Relaxed structures: Pnma BaCl2(001) on F-43m GaAs(111)B

3 cells of BaCl2(001) on 8 of GaAs(111)B, with [100] along [10-1]; the film is strained by +2.1% and −2.0% in the plane and +0.2% along its normal. The learned potential PET-MAD placed the film on the substrate, for up to three pairs of terminations. DFT then relaxed up to 6 Å on each side of the interface, with the rest of the substrate held and the rest of the film rigid, and the same atoms of each slab alone.

The interface (56 As, 24 Ba, 48 Cl and 56 Ga atoms), relaxed in r2SCAN+rVV10:
184
Lattice="7.9899 0 0 0 13.8389 0 0 0 53.76" pbc="T T F"
Ga 3.992 2.481 6.911
Ga 2.153 5.671 6.907
Ga 5.836 5.673 6.912
Ga 7.987 9.4 6.911
Ga 1.841 12.592 6.912
Ga 6.148 12.59 6.907
As 7.987 0.291 6.995
As 1.741 3.31 6.992
As 6.244 3.308 6.994
As 3.992 7.21 6.995
As 2.249 10.227 6.994
As 5.736 10.229 6.992
As 0 6.915 7.055
As 3.995 13.834 7.055
Ga 0.002 0.004 9.476
Ga 1.993 3.455 9.474
Ga 5.999 3.454 9.476
Ga 3.997 6.924 9.476
Ga 2.004 10.374 9.476
Ga 5.988 10.374 9.474
Ga 3.998 -0.001 9.551
Ga 0.003 6.918 9.551
As 1.993 1.155 10.341
As 6.001 1.155 10.342
As 0.002 4.604 10.341
As 3.996 4.611 10.331
As 2.006 8.074 10.342
As 5.988 8.075 10.341
As 0.001 11.53 10.331
As 3.997 11.524 10.341
Ga 1.998 1.153 12.778
Ga 5.992 1.153 12.778
Ga 0 4.613 12.778
Ga 3.995 4.613 12.778
Ga 1.998 8.073 12.778
Ga 5.992 8.073 12.778
Ga 0 11.532 12.778
Ga 3.995 11.532 12.778
As 0 2.307 13.593
As 3.995 2.307 13.593
As 1.998 5.766 13.593
As 5.992 5.766 13.593
As 0 9.226 13.593
As 3.995 9.226 13.593
As 1.998 12.686 13.593
As 5.992 12.686 13.593
Ga 0 2.307 16.039
Ga 3.995 2.307 16.039
Ga 1.998 5.766 16.039
Ga 5.992 5.766 16.039
Ga 0 9.226 16.039
Ga 3.995 9.226 16.039
Ga 1.998 12.686 16.039
Ga 5.992 12.686 16.039
As 0 0 16.855
As 3.995 0 16.855
As 1.998 3.46 16.855
As 5.992 3.46 16.855
As 0 6.919 16.855
As 3.995 6.919 16.855
As 1.998 10.379 16.855
As 5.992 10.379 16.855
Ga 0 0 19.301
Ga 3.995 0 19.301
Ga 1.998 3.46 19.301
Ga 5.992 3.46 19.301
Ga 0 6.919 19.301
Ga 3.995 6.919 19.301
Ga 1.998 10.379 19.301
Ga 5.992 10.379 19.301
As 1.998 1.153 20.117
As 5.992 1.153 20.117
As 0 4.613 20.117
As 3.995 4.613 20.117
As 1.998 8.073 20.117
As 5.992 8.073 20.117
As 0 11.532 20.117
As 3.995 11.532 20.117
Ga 1.998 1.153 22.563
Ga 5.992 1.153 22.563
Ga 0 4.613 22.563
Ga 3.995 4.613 22.563
Ga 1.998 8.073 22.563
Ga 5.992 8.073 22.563
Ga 0 11.532 22.563
Ga 3.995 11.532 22.563
As 0.014 9.239 23.245
As 3.993 2.302 23.348
As 7.98 2.32 23.321
As 2.002 12.679 23.314
As 5.987 5.782 23.381
As 4.003 9.221 23.382
As 1.99 5.744 23.484
As 5.979 12.672 23.549
Ga 0.222 9.276 25.606
Ga 7.813 2.44 25.734
Ga 2.022 12.596 25.724
Ga 4.044 2.369 25.779
Ga 5.856 5.758 25.837
Ga 3.93 9.136 25.827
Ga 2.075 5.801 26.019
Ga 5.929 12.591 26.17
As 0.017 0.058 26.467
As 7.965 6.984 26.52
As 1.952 3.315 26.728
As 6.113 10.125 26.689
As 3.834 0.083 26.773
As 5.919 3.537 26.814
As 2.053 10.404 26.793
As 3.988 6.939 26.937
Ga 1.629 1.103 27.944
Ga 7.333 8.525 28.268
Ba 3.956 9.493 29.633
Ba 4.196 4.796 29.785
Cl 6.173 11.71 29.827
Cl 6.148 7.3 29.895
Cl 6.278 2.441 29.988
Cl 0.755 9.306 30.004
Ba 4.379 0.195 30.249
Cl 1.21 0.337 30.21
Cl 1.037 4.925 30.261
Cl 3.259 7.247 31.617
Cl 3.272 2.621 31.742
Cl 3.104 11.596 31.667
Ba 0.241 2.68 32.221
Ba 0.09 11.711 32.21
Ba 0.25 7.098 32.273
Cl 5.882 4.926 32.704
Cl 5.91 9.468 32.76
Cl 5.932 0.166 32.887
Cl 1.944 0.219 34.121
Cl 1.932 4.873 34.186
Cl 1.897 9.43 34.167
Ba 4.185 2.537 34.646
Ba 4.185 7.15 34.646
Ba 4.185 11.763 34.646
Cl 7.306 2.533 35.125
Cl 7.306 7.145 35.125
Cl 7.306 11.758 35.125
Cl 5.064 0.223 36.447
Cl 5.064 4.836 36.447
Cl 5.064 9.449 36.447
Ba 0.2 0.217 36.921
Ba 0.2 4.83 36.921
Ba 0.2 9.443 36.921
Cl 2.443 2.519 37.385
Cl 2.443 7.132 37.385
Cl 2.443 11.745 37.385
Cl 6.44 2.516 38.907
Cl 6.44 7.129 38.907
Cl 6.44 11.742 38.907
Ba 4.195 0.215 39.37
Ba 4.195 4.828 39.37
Ba 4.195 9.441 39.37
Cl 1.071 0.217 39.844
Cl 1.071 4.83 39.844
Cl 1.071 9.443 39.844
Cl 3.312 2.53 41.166
Cl 3.312 7.143 41.166
Cl 3.312 11.755 41.166
Ba 0.189 2.532 41.643
Ba 0.189 7.145 41.643
Ba 0.189 11.758 41.643
Cl 5.927 0.221 42.118
Cl 5.927 4.834 42.118
Cl 5.927 9.447 42.118
Cl 1.928 0.22 43.591
Cl 1.928 4.833 43.591
Cl 1.928 9.446 43.591
Ba 4.153 2.525 44.22
Ba 4.153 7.138 44.22
Ba 4.153 11.751 44.22
Cl 7.224 2.531 44.51
Cl 7.224 7.144 44.51
Cl 7.224 11.757 44.51
Cl 5.1 0.22 46.096
Cl 5.1 4.833 46.096
Cl 5.1 9.446 46.096
Ba 0.227 0.223 46.159
Ba 0.227 4.836 46.159
Ba 0.227 9.449 46.159
Cl 2.057 2.53 46.814
Cl 2.057 7.143 46.814
Cl 2.057 11.756 46.814

The strained slab of Pnma BaCl2(001) alone (24 Ba and 48 Cl atoms), relaxed in r2SCAN+rVV10:
72
Lattice="7.9899 0 0 0 13.8389 0 0 0 30.72" pbc="T T F"
Cl 6.035 2.522 6.69
Cl 6.031 7.133 6.684
Cl 6.036 11.751 6.69
Ba 4.202 0.217 7.348
Ba 4.199 4.829 7.344
Ba 4.202 9.44 7.344
Cl 1.077 0.216 7.405
Cl 1.078 4.829 7.402
Cl 1.078 9.442 7.406
Cl 3.217 2.525 9.004
Cl 3.217 7.137 9.001
Cl 3.216 11.748 9.001
Ba 0.144 2.523 9.286
Ba 0.144 7.133 9.285
Ba 0.144 11.748 9.284
Cl 5.905 0.218 9.915
Cl 5.906 4.833 9.914
Cl 5.914 9.44 9.909
Cl 1.907 0.217 11.386
Cl 1.914 4.835 11.388
Cl 1.92 9.444 11.396
Ba 4.161 2.536 11.869
Ba 4.161 7.149 11.869
Ba 4.161 11.762 11.869
Cl 7.283 2.531 12.348
Cl 7.283 7.144 12.348
Cl 7.283 11.757 12.348
Cl 5.04 0.222 13.67
Cl 5.04 4.835 13.67
Cl 5.04 9.447 13.67
Ba 0.176 0.216 14.144
Ba 0.176 4.829 14.144
Ba 0.176 9.442 14.144
Cl 2.42 2.518 14.608
Cl 2.42 7.131 14.608
Cl 2.42 11.744 14.608
Cl 6.416 2.515 16.13
Cl 6.416 7.128 16.13
Cl 6.416 11.741 16.13
Ba 4.171 0.214 16.593
Ba 4.171 4.827 16.593
Ba 4.171 9.44 16.593
Cl 1.047 0.216 17.067
Cl 1.047 4.829 17.067
Cl 1.047 9.442 17.067
Cl 3.288 2.528 18.389
Cl 3.288 7.141 18.389
Cl 3.288 11.754 18.389
Ba 0.166 2.531 18.866
Ba 0.166 7.144 18.866
Ba 0.166 11.757 18.866
Cl 5.904 0.22 19.341
Cl 5.904 4.833 19.341
Cl 5.904 9.446 19.341
Cl 1.904 0.219 20.814
Cl 1.904 4.832 20.814
Cl 1.904 9.445 20.814
Ba 4.13 2.524 21.443
Ba 4.13 7.137 21.443
Ba 4.13 11.75 21.443
Cl 7.2 2.53 21.733
Cl 7.2 7.143 21.733
Cl 7.2 11.756 21.733
Cl 5.076 0.219 23.319
Cl 5.076 4.832 23.319
Cl 5.076 9.445 23.319
Ba 0.203 0.222 23.382
Ba 0.203 4.835 23.382
Ba 0.203 9.448 23.382
Cl 2.034 2.529 24.036
Cl 2.034 7.142 24.036
Cl 2.034 11.755 24.036

The interface (56 As, 24 Ba, 48 Cl and 56 Ga atoms), relaxed in r2SCAN+rVV10:
184
Lattice="7.9899 0 0 0 13.8389 0 0 0 56" pbc="T T F"
As 5.987 5.761 6.828
As 1.992 12.681 6.828
Ga 5.987 3.704 8.387
Ga 4.208 6.794 8.395
Ga 7.767 6.79 8.397
Ga 1.992 10.624 8.387
Ga 0.213 13.713 8.395
Ga 3.772 13.71 8.397
As 5.984 1.148 8.915
As 1.989 8.068 8.915
Ga 1.994 3.463 9.27
Ga 5.989 10.382 9.27
As 1.994 1.129 9.535
As 4.017 4.624 9.538
As 7.96 4.619 9.535
As 5.988 8.049 9.535
As 0.022 11.543 9.538
As 3.965 11.538 9.535
Ga 5.992 1.155 11.632
Ga 1.997 8.075 11.632
Ga 1.997 1.166 11.956
Ga 0.011 4.606 11.956
Ga 3.985 4.607 11.96
Ga 5.992 8.085 11.956
Ga 4.006 11.526 11.956
Ga 7.98 11.526 11.96
As 0 2.307 12.691
As 3.995 2.307 12.691
As 1.998 5.766 12.691
As 5.992 5.766 12.691
As 0 9.226 12.691
As 3.995 9.226 12.691
As 1.998 12.686 12.691
As 5.992 12.686 12.691
Ga 0 2.307 15.137
Ga 3.995 2.307 15.137
Ga 1.998 5.766 15.137
Ga 5.992 5.766 15.137
Ga 0 9.226 15.137
Ga 3.995 9.226 15.137
Ga 1.998 12.686 15.137
Ga 5.992 12.686 15.137
As 0 0 15.952
As 3.995 0 15.952
As 1.998 3.46 15.952
As 5.992 3.46 15.952
As 0 6.919 15.952
As 3.995 6.919 15.952
As 1.998 10.379 15.952
As 5.992 10.379 15.952
Ga 0 0 18.399
Ga 3.995 0 18.399
Ga 1.998 3.46 18.399
Ga 5.992 3.46 18.399
Ga 0 6.919 18.399
Ga 3.995 6.919 18.399
Ga 1.998 10.379 18.399
Ga 5.992 10.379 18.399
As 1.998 1.153 19.214
As 5.992 1.153 19.214
As 0 4.613 19.214
As 3.995 4.613 19.214
As 1.998 8.073 19.214
As 5.992 8.073 19.214
As 0 11.532 19.214
As 3.995 11.532 19.214
Ga 1.998 1.153 21.661
Ga 5.992 1.153 21.661
Ga 0 4.613 21.661
Ga 3.995 4.613 21.661
Ga 1.998 8.073 21.661
Ga 5.992 8.073 21.661
Ga 0 11.532 21.661
Ga 3.995 11.532 21.661
As 0 2.307 22.476
As 3.995 2.307 22.476
As 1.998 5.766 22.476
As 5.992 5.766 22.476
As 0 9.226 22.476
As 3.995 9.226 22.476
As 1.998 12.686 22.476
As 5.992 12.686 22.476
Ga 4.001 2.302 24.939
Ga 7.963 2.27 24.922
Ga 2.026 5.797 24.918
Ga 5.976 5.781 24.925
Ga 4.01 9.238 24.926
Ga 7.984 9.249 24.935
Ga 1.977 12.697 24.913
Ga 5.993 12.697 24.92
As 1.953 3.479 25.696
As 0.006 6.9 25.738
As 4.005 6.943 25.711
As 2.017 10.402 25.73
As 3.979 13.817 25.745
As 7.98 13.826 25.721
As 6.016 3.482 25.781
As 5.981 10.415 25.78
Ga 2.42 3.224 28.051
Ga 4.062 6.964 28.135
Ga 7.977 7.518 28.092
Ga 3.976 0.239 28.187
Ga 5.517 3.117 28.16
Ga 6.353 10.242 28.215
Ga 1.781 10.343 28.164
Ga 7.924 13.81 28.154
Cl 3.883 11.593 28.945
As 1.886 1.147 29.119
As 2.086 8.095 29.117
As 3.967 4.694 29.153
As 6.005 1.05 29.253
As 5.965 8.082 29.254
As 0.05 11.62 29.291
Cl 4.336 6.964 32.047
Cl 4.36 2.334 32.076
Ba 2.34 0.154 32.31
Ba 2.447 4.634 32.319
Ba 2.284 9.14 32.315
Cl 7.305 4.646 32.431
Cl 7.204 9.338 32.603
Cl 7.238 13.801 32.588
Cl 1.702 11.573 33.926
Cl 1.451 2.347 34.073
Cl 1.439 6.93 34.072
Ba 6.391 2.368 34.372
Ba 6.375 6.925 34.365
Ba 6.643 11.573 34.585
Cl 4.2 9.338 34.932
Cl 4.218 13.79 34.935
Cl 4.136 4.65 35.035
Cl 0.266 4.643 36.498
Cl 0.281 9.333 36.454
Cl 0.281 13.804 36.458
Ba 2.514 2.337 36.929
Ba 2.514 6.95 36.929
Ba 2.514 11.563 36.929
Cl 5.636 2.341 37.408
Cl 5.636 6.954 37.408
Cl 5.636 11.567 37.408
Cl 3.393 0.038 38.729
Cl 3.393 4.651 38.729
Cl 3.393 9.264 38.729
Ba 6.519 0.043 39.204
Ba 6.519 4.656 39.204
Ba 6.519 9.269 39.204
Cl 0.773 2.355 39.667
Cl 0.773 6.968 39.667
Cl 0.773 11.581 39.667
Cl 4.769 2.357 41.189
Cl 4.769 6.97 41.189
Cl 4.769 11.583 41.189
Ba 2.524 0.046 41.653
Ba 2.524 4.658 41.653
Ba 2.524 9.271 41.653
Cl 7.39 0.043 42.127
Cl 7.39 4.656 42.127
Cl 7.39 9.269 42.127
Cl 1.641 2.344 43.449
Cl 1.641 6.957 43.449
Cl 1.641 11.57 43.449
Ba 6.509 2.342 43.925
Ba 6.509 6.955 43.925
Ba 6.509 11.568 43.925
Cl 4.257 0.04 44.4
Cl 4.257 4.652 44.4
Cl 4.257 9.265 44.4
Cl 0.257 0.04 45.874
Cl 0.257 4.653 45.874
Cl 0.257 9.266 45.874
Ba 2.483 2.349 46.502
Ba 2.483 6.962 46.502
Ba 2.483 11.575 46.502
Cl 5.553 2.342 46.793
Cl 5.553 6.955 46.793
Cl 5.553 11.568 46.793
Cl 3.429 0.04 48.379
Ba 6.546 0.037 48.442
Cl 3.429 4.653 48.379
Ba 6.546 4.651 48.442
Cl 3.429 9.266 48.379
Ba 6.546 9.264 48.442
Cl 0.387 2.343 49.096
Cl 0.387 6.956 49.096
Cl 0.387 11.569 49.096
